Relaxed structures from a DFT study of one V atom on free-standing pristine monolayer 1H-TaS2

They can include metastable forms and reference structures, such as a clean host or a free molecule. Learned potentials proposed many of the starting structures, and made any amorphous part.

A slab (S32Ta16V, net moment 2 μB), relaxed in rev-vdW-DF2:
49
Lattice="13.3021 0 0 -6.6511 11.52 0 0 0 17" pbc="T T F"
S 6.645 3.843 6.619
S 4.977 0.944 6.67
S 8.318 0.945 6.671
S -0.001 3.829 6.727
S 3.306 3.841 6.667
S 9.992 3.844 6.671
S -1.667 6.714 6.713
S 1.664 6.719 6.721
S 4.977 6.736 6.667
S 8.321 6.738 6.67
S -3.336 9.606 6.721
S 0.003 9.606 6.713
S 3.335 9.606 6.727
S 1.635 0.946 6.768
S 11.661 0.948 6.768
S 6.649 9.631 6.767
Ta 3.372 1.948 8.236
Ta 6.647 1.967 8.21
Ta 9.922 1.952 8.238
Ta 5.013 4.785 8.212
Ta 8.271 4.779 8.21
Ta 6.649 7.625 8.235
Ta 0 1.947 8.328
Ta -1.668 4.779 8.271
Ta 1.672 4.778 8.273
Ta -3.34 7.688 8.268
Ta -0.011 7.686 8.275
Ta 3.349 7.683 8.273
Ta -4.956 10.541 8.327
Ta 4.965 10.547 8.327
Ta -1.677 10.568 8.269
Ta 1.678 10.575 8.271
S 5.027 0.976 9.801
S 8.266 0.979 9.803
S 6.647 3.842 9.799
S 3.359 3.865 9.809
S 9.936 3.872 9.803
S -1.671 6.714 9.828
S 1.665 6.719 9.824
S 4.983 6.678 9.809
S 8.319 6.678 9.8
S 0.001 9.61 9.828
S 1.838 1.054 9.918
S 11.454 1.067 9.914
S -0.002 3.872 9.869
S 6.656 9.4 9.917
S -3.298 9.584 9.87
S 3.298 9.585 9.869
V 13.289 0.006 10.381

A slab (S32Ta16V), relaxed in rev-vdW-DF2:
49
Lattice="13.3021 0 0 -6.6511 11.52 0 0 0 17" pbc="T T F"
S 1.683 0.947 6.305
S 11.607 0.949 6.331
S 4.99 0.968 6.33
S 8.313 0.96 6.297
S 3.331 3.841 6.295
S 9.973 3.844 6.294
S -0.008 3.873 6.324
S 6.637 3.853 6.33
S -1.664 6.718 6.298
S 1.663 6.73 6.322
S 4.99 6.716 6.3
S 8.297 6.724 6.337
S -3.334 9.596 6.325
S 0.006 9.599 6.317
S 3.317 9.596 6.316
S 6.655 9.595 6.296
Ta 0.012 1.917 7.801
Ta 6.691 1.93 7.879
Ta 3.324 1.953 7.869
Ta 9.933 1.962 7.87
Ta -1.714 4.814 7.871
Ta 1.709 4.797 7.866
Ta 4.973 4.824 7.885
Ta 8.328 4.784 7.886
Ta -3.31 7.649 7.88
Ta -0.021 7.669 7.878
Ta 3.357 7.668 7.879
Ta 6.617 7.682 7.885
Ta -5.014 10.542 7.87
Ta -1.655 10.55 7.878
Ta 5.012 10.512 7.867
Ta 1.669 10.582 7.878
S 4.988 0.972 9.425
S 11.633 0.958 9.43
S -0.002 3.848 9.435
S 6.638 3.854 9.44
S 1.664 6.725 9.431
S 8.296 6.723 9.434
S -3.338 9.596 9.431
S 0.007 9.599 9.444
S 3.322 9.598 9.437
S 1.668 0.956 9.451
S 8.316 0.964 9.459
S 3.329 3.841 9.459
S 9.977 3.841 9.466
S -1.666 6.714 9.459
S 4.99 6.716 9.468
S 6.653 9.596 9.46
V -0.013 1.925 10.706

A slab (S32Ta16V), relaxed in rev-vdW-DF2:
49
Lattice="13.3021 0 0 -6.6511 11.52 0 0 0 17" pbc="T T F"
S 1.657 1.032 6.332
S 4.995 0.997 6.296
S 8.303 1.01 6.339
S 11.633 0.998 6.294
S 0 3.88 6.296
S 3.324 3.889 6.313
S 6.656 3.881 6.301
S 9.957 3.886 6.327
S -1.668 6.753 6.331
S 1.666 6.752 6.317
S 4.98 6.753 6.323
S 8.315 6.754 6.296
S -3.304 9.63 6.305
S -0.001 9.649 6.323
S 3.327 9.642 6.299
S 6.618 9.631 6.321
Ta -4.983 10.587 7.8
Ta -0.06 1.977 7.869
Ta 3.38 1.967 7.866
Ta 6.631 1.988 7.884
Ta 10 1.959 7.885
Ta -1.652 4.796 7.879
Ta 1.648 4.82 7.879
Ta 5.01 4.814 7.879
Ta 8.289 4.84 7.885
Ta -3.355 7.705 7.867
Ta 0.015 7.721 7.878
Ta 3.323 7.743 7.878
Ta 6.676 7.686 7.865
Ta -1.658 10.628 7.871
Ta 1.694 10.596 7.88
Ta 4.954 10.633 7.872
S 1.662 1.005 9.428
S 8.304 1.012 9.431
S 3.326 3.883 9.44
S 9.958 3.884 9.442
S -1.673 6.753 9.423
S 1.666 6.753 9.444
S 4.985 6.755 9.428
S 6.641 9.636 9.439
S -0.003 9.651 9.433
S 4.992 0.999 9.458
S 11.637 0.998 9.465
S -0.003 3.875 9.46
S 6.655 3.881 9.467
S 8.314 6.756 9.457
S -3.32 9.637 9.45
S 3.329 9.645 9.46
V -4.999 10.609 10.706

A slab (S32Ta16V, net moment 2 μB), relaxed in rev-vdW-DF2:
49
Lattice="13.3021 0 0 -6.6511 11.52 0 0 0 17" pbc="T T F"
S 11.565 1.361 6.386
S 3.026 9.395 6.442
S 8.117 1.062 6.724
S -0.004 3.986 6.744
S 9.822 3.994 6.803
S 1.634 6.686 6.816
S -0.072 9.562 6.817
S 3.315 3.827 6.898
S -1.741 6.815 6.948
S 4.821 0.898 7.02
S 6.568 3.86 6.954
S 5.125 6.75 6.979
S 8.314 6.863 7.156
S 6.44 9.586 7.214
S 1.565 0.423 7.475
S -3.374 9.622 7.526
Ta 4.48 10.883 7.496
Ta 9.847 1.996 8.217
Ta 1.651 10.637 8.24
Ta -0.02 2.166 8.277
Ta 3.31 7.642 8.305
Ta 6.562 1.867 8.448
Ta -1.75 4.813 8.372
Ta 1.666 4.815 8.428
Ta 0.021 7.634 8.44
Ta 3.15 2.044 8.52
Ta 4.95 4.805 8.526
Ta 8.258 4.8 8.528
Ta -1.373 10.469 8.617
Ta -3.233 7.561 8.79
Ta 6.695 7.703 8.782
V 6.671 10.904 9.065
S 11.607 0.852 9.557
S 3.532 9.699 9.583
Ta -4.084 10.742 9.628
S 8.321 0.949 9.882
S 9.972 3.742 9.946
S -0.093 3.87 9.943
S 1.738 6.746 9.966
S 0.324 9.555 10.04
S 4.611 0.817 10.144
S 6.576 3.764 10.053
S 3.26 3.878 10.089
S -1.463 6.544 10.094
S 4.914 6.779 10.091
S 1.346 1.222 10.289
S 8.359 6.58 10.26
S -2.66 9.197 10.614
S 7.265 9.442 10.593

A slab (S32Ta16V, net moment 3 μB), relaxed in rev-vdW-DF2:
49
Lattice="13.3021 0 0 -6.6511 11.52 0 0 0 17" pbc="T T F"
S -0.001 4.045 6.839
S -3.149 9.498 6.841
S 3.147 9.498 6.839
S 4.978 0.975 6.919
S 8.315 0.98 6.927
S 3.335 3.826 6.921
S 9.96 3.829 6.927
S -1.643 6.732 6.907
S 1.64 6.732 6.907
S 5.005 6.718 6.92
S 8.296 6.721 6.918
S -0.002 9.576 6.906
S 1.606 0.925 6.985
S 11.695 0.928 6.985
S 6.651 3.84 6.951
S 6.654 9.668 6.984
V 13.298 0.003 8.499
Ta 3.288 1.905 8.502
Ta 6.629 1.907 8.501
Ta 10.007 1.902 8.5
Ta 0.005 2.422 8.5
Ta 4.969 4.811 8.501
Ta 8.314 4.827 8.501
Ta -1.77 4.863 8.501
Ta 1.771 4.862 8.501
Ta -3.323 7.556 8.501
Ta 3.325 7.555 8.5
Ta 0 7.679 8.501
Ta 6.646 7.72 8.501
Ta -4.557 10.311 8.5
Ta 4.557 10.305 8.498
Ta -1.555 10.62 8.501
Ta 1.552 10.62 8.5
S 1.605 0.924 10.015
S 11.695 0.927 10.012
S 6.653 9.669 10.014
S 4.978 0.974 10.084
S 8.316 0.979 10.073
S 3.336 3.827 10.082
S 6.65 3.84 10.051
S 9.961 3.828 10.074
S -1.644 6.731 10.095
S 1.641 6.733 10.094
S 5.005 6.719 10.081
S 8.296 6.721 10.084
S -0.001 9.577 10.095
S -0.001 4.045 10.161
S -3.149 9.498 10.16
S 3.148 9.498 10.159

A slab (S32Ta16V, net moment 2 μB), relaxed in rev-vdW-DF2:
49
Lattice="13.3021 0 0 -6.6511 11.52 0 0 0 17" pbc="T T F"
S 11.529 1.429 6.439
S 1.731 0.928 6.763
S 0.056 3.966 6.811
S 9.917 3.966 6.815
S 6.809 9.468 6.765
S 8.284 0.889 6.888
S 4.997 0.993 6.866
S 3.364 3.891 6.871
S 6.617 3.87 6.924
S 8.268 6.734 6.936
S -1.648 6.785 6.92
S -3.301 9.622 6.894
S 0.059 9.619 6.946
S 1.718 6.8 6.986
S 4.97 6.777 7.019
S 3.516 9.706 7.41
V 5.427 11.065 7.419
Ta 0.092 1.935 8.242
Ta 9.924 1.986 8.283
Ta 3.32 1.962 8.407
Ta -1.673 4.787 8.394
Ta -5.015 10.564 8.422
Ta -1.648 10.599 8.433
Ta 6.641 1.934 8.451
Ta 1.713 4.792 8.456
Ta 4.956 4.81 8.521
Ta 8.301 4.798 8.47
Ta -3.365 7.705 8.465
Ta 0.026 7.706 8.51
Ta 6.654 7.684 8.576
Ta 1.583 10.597 8.632
Ta 3.364 7.604 8.687
S 11.664 0.831 9.563
Ta 4.869 9.936 9.617
S 1.623 0.991 9.932
S -0.03 3.785 9.919
S 4.963 0.99 9.995
S 8.364 1.038 10.026
S 6.646 3.825 10.039
S 10 3.802 9.96
S -1.687 6.694 9.99
S -3.31 9.647 9.988
S 3.307 3.802 10.051
S 1.583 6.622 10.108
S 8.349 6.667 10.058
S -0.134 9.601 10.087
S 5.037 6.676 10.202
S 7.001 9.473 10.366
S 2.821 9.461 10.561

A slab (S32Ta16V), relaxed in rev-vdW-DF2:
49
Lattice="13.3021 0 0 -6.6511 11.52 0 0 0 17" pbc="T T F"
V -0.013 1.928 6.294
S 1.67 0.957 7.547
S 8.315 0.966 7.542
S 3.33 3.841 7.541
S 9.975 3.841 7.536
S -1.666 6.717 7.542
S 4.991 6.719 7.531
S 6.653 9.597 7.541
S 4.988 0.973 7.572
S 11.63 0.958 7.567
S -0.002 3.849 7.567
S 6.639 3.855 7.562
S 1.664 6.725 7.567
S 8.296 6.724 7.562
S -3.337 9.595 7.572
S 0.005 9.598 7.559
S 3.322 9.597 7.567
Ta 6.687 1.928 9.121
Ta 3.325 1.952 9.131
Ta 9.936 1.96 9.13
Ta -1.717 4.816 9.13
Ta 1.714 4.8 9.134
Ta 4.972 4.828 9.115
Ta 8.329 4.793 9.114
Ta -3.314 7.646 9.12
Ta -0.017 7.664 9.123
Ta 3.357 7.662 9.121
Ta 6.62 7.682 9.115
Ta -5.016 10.545 9.131
Ta 5.015 10.517 9.134
Ta -1.656 10.557 9.122
Ta 1.668 10.584 9.123
Ta 0.012 1.914 9.199
S 1.684 0.949 10.696
S 4.99 0.97 10.673
S 8.313 0.962 10.702
S 11.607 0.951 10.672
S 3.332 3.84 10.705
S 9.971 3.844 10.706
S -0.008 3.874 10.672
S 6.638 3.854 10.668
S -1.665 6.721 10.702
S 1.663 6.731 10.681
S 4.992 6.719 10.701
S 8.296 6.726 10.668
S -3.333 9.595 10.673
S 0.004 9.598 10.681
S 3.317 9.595 10.681
S 6.655 9.595 10.705

A slab (S32Ta16V, net moment 2 μB), relaxed in rev-vdW-DF2:
49
Lattice="13.3021 0 0 -6.6511 11.52 0 0 0 17" pbc="T T F"
S 11.644 1.34 6.391
S 3.132 9.401 6.533
S 8.175 0.999 6.655
S 9.931 4.018 6.715
S 0.064 3.898 6.77
S 6.565 3.878 6.83
S -1.653 6.776 6.834
S -0.034 9.602 6.817
S 1.701 0.856 6.859
S 4.913 0.997 6.876
S 3.348 3.808 6.941
S 1.71 6.679 6.857
S -3.317 9.572 6.897
S 5.064 6.78 6.98
S 8.278 6.808 6.951
S 6.59 9.665 7.477
Ta 4.534 10.945 7.605
Ta 9.829 2.032 8.148
Ta 0.042 1.956 8.261
Ta -1.614 4.808 8.32
Ta 1.678 10.654 8.257
Ta 6.639 1.939 8.369
Ta 1.672 4.772 8.443
Ta 8.26 4.792 8.375
Ta 0.059 7.677 8.387
Ta 3.347 7.696 8.413
Ta -1.629 10.592 8.42
Ta 3.254 1.839 8.498
Ta 5.014 4.795 8.502
Ta -3.283 7.68 8.462
Ta -4.777 10.567 8.601
Ta 6.697 7.571 8.728
S 11.5 1.081 9.631
V 6.058 10.709 9.647
S 3.656 9.77 9.698
S 9.991 3.82 9.839
S 8.339 0.984 9.85
S -0.038 3.798 9.916
S 0.136 9.623 9.904
S 5.014 0.981 9.997
S 3.306 3.805 10.025
S 6.664 3.805 9.997
S -1.583 6.681 9.95
S 1.719 6.734 9.979
S 1.406 0.915 10.121
S 8.492 6.555 10.065
S 4.918 6.712 10.121
S -3.115 9.569 10.086
S 7.2 9.129 10.609
